Relaxed point defects in GaAl3P4 (P-43m)

Each is one defect in a periodic cell, named by the atoms that it adds and removes. Nearby atoms may have rearranged, and its site needn't be the most stable one. Unless it was free, the lattice is the bulk crystal's, which may come from another functional.

One interstitial Ga atom (Al18Ga7P24, charge +2, atomic moments summing to 0.6 μB), relaxed in r2SCAN:
49
Lattice="-5.4738 -5.4738 5.4738 -5.4738 5.4738 5.4738 -5.4738 0 -10.9475" pbc="T T T"
P -6.862 1.342 -6.86
Al -8.207 -2.74 -5.602
Ga -5.396 0.058 -5.559
Al -8.215 2.722 -5.499
P -9.587 -4.146 -4.141
P -6.804 -1.357 -4.14
P -4.092 1.346 -4.097
P -9.586 1.371 -4.139
Ga -8.196 -2.756 -2.753
Al -11.052 -2.744 -2.762
Al -8.196 0.108 -2.753
Al -10.943 2.723 -2.766
Al -2.711 -0.022 -2.743
P -9.586 -1.357 -1.367
P -4.069 -1.366 -1.359
P -12.301 1.345 -1.406
P -6.806 1.371 -1.365
P -9.575 4.055 -1.372
Ga -5.449 -0.012 -0.006
Al -8.179 2.721 -0.007
Al -8.186 -2.742 0.097
Ga -10.999 0.058 0.054
P -12.293 -1.418 1.34
P -4.094 1.359 1.348
P -6.807 -1.365 1.373
P -9.532 1.34 1.354
P -6.835 4.078 1.371
Al -10.924 -2.75 2.734
Al -5.46 -2.762 2.722
Al -13.67 -0.128 2.723
Al -8.178 -0.018 2.744
Al -2.743 -0.017 2.698
Al -10.814 2.73 2.731
Al -5.46 2.704 2.724
P -6.833 -4.117 4.082
P -9.549 -1.394 4.081
P -4.113 -1.363 4.07
P -12.276 1.329 4.111
P -6.83 1.358 4.096
P -4.085 4.08 4.074
Ga -5.472 -0.011 5.45
Ga -5.537 5.375 5.379
Al -8.201 -2.766 5.456
Ga -10.856 -0.104 5.537
Al -8.194 2.709 5.463
P -6.851 -1.367 6.802
P -9.563 1.355 6.835
P -6.843 4.082 6.836
Al -8.21 -0.021 8.187

One interstitial Al atom (Al19Ga6P24, charge +3), loosely relaxed in r2SCAN:
49
Lattice="-5.4738 -5.4738 5.4738 -5.4738 5.4738 5.4738 -5.4738 0 -10.9475" pbc="T T T"
P -6.87 1.332 -6.848
Al -8.203 -2.745 -5.627
Ga -5.39 0.06 -5.564
Al -8.223 2.722 -5.498
P -9.551 -4.108 -4.105
P -6.837 -1.4 -4.107
P -4.103 1.332 -4.085
P -9.587 1.364 -4.142
P -12.306 4.093 -4.107
Al -8.201 -2.757 -2.753
Al -11.079 -2.746 -2.757
Al -8.195 0.123 -2.753
Al -10.938 2.721 -2.774
Al -2.705 -0.021 -2.737
Al -5.457 2.721 -2.732
P -9.554 -1.399 -1.395
P -4.064 -1.367 -1.359
P -12.292 1.333 -1.418
P -6.806 1.364 -1.361
P -9.581 4.051 -1.365
Ga -5.448 -0.015 -0.003
Al -8.171 2.723 -0.007
Al -8.189 -2.749 0.123
Ga -11.006 0.059 0.058
P -12.289 -1.422 1.334
P -9.524 1.333 1.342
P -6.808 -1.365 1.374
P -4.096 1.359 1.351
P -6.833 4.089 1.365
Al -5.461 -2.757 2.723
Al -13.67 -0.144 2.724
Al -8.172 -0.015 2.745
Al -2.748 -0.017 2.697
Al -10.79 2.726 2.728
Al -5.458 2.708 2.721
P -6.835 -4.1 4.09
P -9.559 -1.384 4.073
P -4.113 -1.364 4.07
P -12.311 1.365 4.076
P -6.823 1.361 4.092
Ga -5.475 -0.014 5.447
Ga -5.553 5.371 5.363
Al -8.215 -2.76 5.46
Al -8.179 2.715 5.456
Ga -10.836 -0.106 5.551
P -6.857 -1.369 6.802
P -9.56 1.376 6.828
Al -8.215 -0.02 8.178
P -9.557 -1.384 9.552

One interstitial Al atom (Al19Ga6P24, charge +2, atomic moments summing to 0.4 μB), relaxed in r2SCAN:
49
Lattice="-5.4738 -5.4738 5.4738 -5.4738 5.4738 5.4738 -5.4738 0 -10.9475" pbc="T T T"
P -6.858 1.34 -6.858
Al -8.21 -2.739 -5.605
Ga -5.397 0.056 -5.552
Al -8.212 2.723 -5.502
P -9.57 -4.128 -4.122
P -6.822 -1.375 -4.123
P -4.09 1.349 -4.098
P -9.585 1.375 -4.141
Al -8.195 -2.76 -2.753
Al -11.055 -2.744 -2.762
Al -8.196 0.114 -2.754
Al -10.946 2.724 -2.767
Al -2.709 -0.022 -2.742
P -9.566 -1.375 -1.383
P -4.068 -1.363 -1.355
P -12.303 1.348 -1.406
P -6.811 1.374 -1.364
P -9.577 4.05 -1.371
Ga -5.451 -0.011 -0.007
Ga -10.996 0.057 0.045
Al -8.182 2.722 -0.002
Al -8.183 -2.742 0.1
P -12.29 -1.42 1.339
P -4.093 1.356 1.346
P -6.807 -1.363 1.376
P -9.538 1.339 1.354
P -6.834 4.08 1.371
Al -10.924 -2.751 2.735
Al -5.461 -2.765 2.722
Al -13.671 -0.136 2.723
Al -8.178 -0.015 2.745
Al -2.742 -0.016 2.698
Al -10.811 2.731 2.733
Al -5.459 2.705 2.722
P -6.831 -4.121 4.085
P -9.549 -1.393 4.079
P -4.116 -1.362 4.067
P -12.292 1.344 4.092
P -6.827 1.358 4.097
P -4.086 4.081 4.073
Ga -5.531 5.376 5.384
Al -8.201 -2.766 5.455
Ga -10.86 -0.104 5.531
Ga -5.472 -0.012 5.451
Al -8.194 2.708 5.463
P -6.852 -1.365 6.802
P -9.565 1.352 6.833
P -6.844 4.084 6.834
Al -8.212 -0.022 8.186

P in place of one Ga atom (Al18Ga5P25, charge +1, atomic moments summing to 0.5 μB), relaxed in r2SCAN:
48
Lattice="-5.4738 -5.4738 5.4738 -5.4738 5.4738 5.4738 -5.4738 0 -10.9475" pbc="T T T"
Al -8.211 0.042 -8.206
P -6.847 1.384 -6.834
Al -8.204 -2.727 -5.507
Ga -5.475 -0.006 -5.467
Al -8.207 2.743 -5.442
P -9.6 -4.124 -4.134
P -12.319 -1.363 -4.095
P -6.85 -1.383 -4.105
P -9.576 1.367 -4.105
P -4.102 1.37 -4.097
Al -10.966 -2.731 -2.732
Al -8.206 -0.007 -2.74
Al -2.741 -0.023 -2.745
Al -10.915 2.744 -2.741
Al -5.474 2.728 -2.732
P -9.567 -1.383 -1.383
P -4.11 -1.366 -1.376
P -12.308 1.385 -1.386
P -6.848 1.362 -1.368
P -9.578 4.109 -1.369
P -15.073 -1.338 -1.346
Al -8.21 -2.751 -0.003
Ga -10.935 -0.003 -0.014
Ga -5.481 -0.006 0.006
Al -8.209 2.734 -0.004
P -1.342 -1.335 1.337
P -12.308 -1.364 1.368
P -6.851 -1.384 1.378
P -9.57 1.364 1.363
P -4.111 1.384 1.38
P -6.839 4.11 1.362
Al -5.452 -2.733 2.728
Al -13.677 -0.021 2.738
Al -8.213 -0.007 2.734
Al -10.945 2.728 2.725
Al -5.502 2.745 2.735
P -6.822 -4.125 4.132
P -9.568 -1.384 4.099
P -4.098 -1.362 4.088
P -12.317 1.371 4.09
P -6.843 1.366 4.098
Al -8.212 2.742 5.434
P -5.474 -5.469 5.471
Al -8.216 -2.726 5.502
Ga -10.942 -0.005 5.458
Ga -5.472 0.009 5.47
P -9.573 1.385 6.827
Al -8.208 0.042 8.198

P in place of one Al atom (Al17Ga6P25, charge +2), loosely relaxed in r2SCAN:
48
Lattice="-5.4738 -5.4738 5.4738 -5.4738 5.4738 5.4738 -5.4738 0 -10.9475" pbc="T T T"
P -6.764 1.462 -6.92
P -9.595 4.119 -6.814
Al -8.214 -2.672 -5.484
Ga -10.9 0.003 -5.486
Ga -5.416 0.009 -5.476
Al -8.211 2.798 -5.462
P -6.828 -1.351 -4.131
P -9.568 1.379 -4.119
P -9.647 -4.029 -4.034
P -12.26 -1.427 -4.034
Al -8.206 0.001 -2.791
P -10.944 -2.715 -2.745
Al -13.704 0.007 -2.684
Al -2.741 -0.01 -2.737
Al -10.951 2.75 -2.734
Al -5.488 2.725 -2.711
P -9.647 -1.431 -1.432
P -4.098 -1.38 -1.374
P -6.873 1.338 -1.368
P -12.337 1.378 -1.352
P -9.574 4.098 -1.366
Al -8.198 -2.786 0.004
Ga -10.998 0.011 0.015
Ga -5.479 -0.018 -0.015
Ga -0.062 0.009 -0.002
Al -8.208 2.721 0.008
P -6.849 -1.379 1.346
P -9.584 -4.095 1.377
P -12.333 -1.347 1.393
P -9.568 1.334 1.356
P -4.127 1.37 1.372
P -6.853 4.096 1.375
Al -5.466 -2.747 2.715
Al -8.21 -0.032 2.737
Al -2.734 0.017 2.677
Al -10.929 2.73 2.718
Al -13.681 0.013 2.8
Al -5.495 2.731 2.755
P -6.846 -4.095 4.097
P -9.572 -1.382 4.125
P -4.087 -1.344 4.077
P -6.85 1.332 4.122
P -12.295 1.372 4.108
Al -8.228 -2.786 5.473
Ga -10.941 -0.021 5.487
Al -8.215 2.72 5.464
P -9.559 1.345 6.839
P -6.848 4.097 6.839

Ga in place of one P atom (Al18Ga7P23, charge -2), relaxed in r2SCAN:
48
Lattice="-5.4738 -5.4738 5.4738 -5.4738 5.4738 5.4738 -5.4738 0 -10.9475" pbc="T T T"
P -6.858 1.385 -6.839
Al -8.221 -2.722 -5.482
Ga -10.943 -0.013 -5.474
Ga -5.461 0.014 -5.503
Al -8.213 2.732 -5.479
Ga -10.892 -5.441 -5.441
Ga -9.549 -4.081 -4.079
P -6.819 -1.335 -4.128
P -9.579 1.375 -4.111
Al -8.22 -0.011 -2.751
Al -2.735 0.002 -2.754
Al -5.457 2.716 -2.755
Al -10.942 -2.722 -2.744
Al -5.502 -2.733 -2.742
Al -13.693 0.013 -2.716
Al -10.951 2.732 -2.747
P -4.106 -1.38 -1.381
P -12.3 1.385 -1.383
P -6.843 1.36 -1.374
P -9.596 -1.33 -1.344
P -9.567 4.062 -1.349
Al -8.212 -2.727 -0.025
Ga -10.967 0.015 0.019
Ga -5.466 -0.006 -0.012
Al -8.226 2.713 0.011
P -9.555 -4.107 1.348
P -4.093 1.371 1.333
P -12.296 -1.404 1.383
P -6.847 -1.362 1.363
P -9.585 1.367 1.4
P -6.843 4.08 1.369
Al -5.481 -2.726 2.749
Al -13.688 -0.015 2.739
Al -8.217 -0.003 2.744
Al -2.716 0.014 2.708
Al -5.454 2.716 2.723
P -6.861 -4.117 4.072
P -9.577 -1.378 4.105
P -4.093 -1.327 4.061
P -12.298 1.352 4.127
P -6.847 1.367 4.1
P -4.112 4.07 4.074
Al -8.183 -2.734 5.459
Ga -10.942 0.002 5.49
Al -8.221 2.725 5.487
P -6.859 4.078 6.822
P -6.874 -1.334 6.851
P -9.591 1.371 6.86

P in place of one Ga atom (Al36Ga11P49, charge +2), relaxed in r2SCAN:
96
Lattice="5.4738 10.9475 5.4738 5.4738 5.4738 -10.9475 -5.4738 10.9475 -5.4738" pbc="T T T"
Al 0.062 13.685 -13.679
P 1.372 15.059 -12.298
Al 2.729 8.225 -10.886
Ga 0.005 10.964 -10.941
Al 2.749 13.687 -10.933
Ga 0.006 16.436 -10.931
Al 2.731 19.155 -10.949
P 4.103 9.606 -9.575
P 1.37 12.331 -9.573
P -1.363 15.065 -9.579
P 4.104 15.066 -9.573
P 1.372 17.802 -9.57
P 4.108 20.52 -9.584
Al 2.735 5.541 -8.211
Al -0.017 8.242 -8.191
Al 5.418 8.221 -8.205
Al -2.737 11.014 -8.212
Al 2.729 10.968 -8.196
Al 0.015 13.712 -8.21
Al 5.462 13.686 -8.217
Al 2.737 16.433 -8.202
Al 5.472 19.16 -8.201
Al 2.75 21.902 -8.226
P 6.841 9.56 -6.867
P 1.377 20.549 -6.851
P 4.111 23.293 -6.871
P 4.1 6.855 -6.826
P 1.369 9.591 -6.837
P -1.352 12.329 -6.849
P 4.101 12.333 -6.841
P 1.37 15.074 -6.829
P 6.823 15.066 -6.843
P 4.092 17.812 -6.832
P 6.859 20.512 -6.833
Al 2.756 2.767 -5.49
Ga 0.008 5.489 -5.469
Al 2.738 8.238 -5.459
Ga 0.016 10.963 -5.469
Ga 5.479 10.958 -5.491
Al -2.732 13.694 -5.53
Al 2.738 13.701 -5.469
Al 8.204 13.687 -5.534
Ga -0.017 16.432 -5.469
Ga 5.453 16.437 -5.47
Al 2.72 19.177 -5.467
Al -2.73 8.212 -5.413
P -4.17 12.252 -4.169
P 9.656 15.131 -4.184
P 1.375 6.857 -4.104
P -1.348 9.584 -4.103
P 4.119 9.601 -4.104
P 1.378 12.328 -4.103
P 6.87 12.344 -4.115
P -1.392 15.033 -4.109
P 4.098 15.075 -4.098
P 1.36 17.817 -4.078
P 6.816 17.811 -4.093
P 4.075 20.549 -4.087
Al 5.481 13.703 -2.754
Al 0.061 2.75 -2.744
Al -2.718 5.467 -2.718
Al 2.752 5.494 -2.745
Al 0.016 8.213 -2.724
Al 5.479 8.228 -2.736
Al -2.721 10.896 -2.723
Al 2.746 10.959 -2.737
Al -0.001 13.682 -2.743
Al 2.722 16.427 -2.724
Al -0.06 19.159 -2.743
P 1.374 4.133 -1.372
P -1.367 6.855 -1.367
P 4.107 6.86 -1.373
P 1.376 9.592 -1.37
P -1.384 12.324 -1.385
P 4.116 12.338 -1.383
P 1.365 15.045 -1.365
P 6.862 15.075 -1.4
P -1.378 17.776 -1.377
P 4.077 17.817 -1.363
P 1.29 20.604 -1.292
P 0 0.018 0
Ga 0.003 5.496 0.002
Al 2.732 8.213 -0.01
Ga 0.001 10.944 0.001
Ga 5.477 10.963 -0.021
Al 2.748 13.685 -0.001
Ga -0.001 16.409 -0.001
P 6.854 12.335 1.343
P 1.37 6.856 1.369
P 4.105 9.594 1.351
P 1.384 12.331 1.384
P 4.115 15.039 1.386
P 1.377 17.773 1.375
Al 2.721 5.463 2.719
Al 2.722 10.903 2.724
P 4.168 12.261 4.168
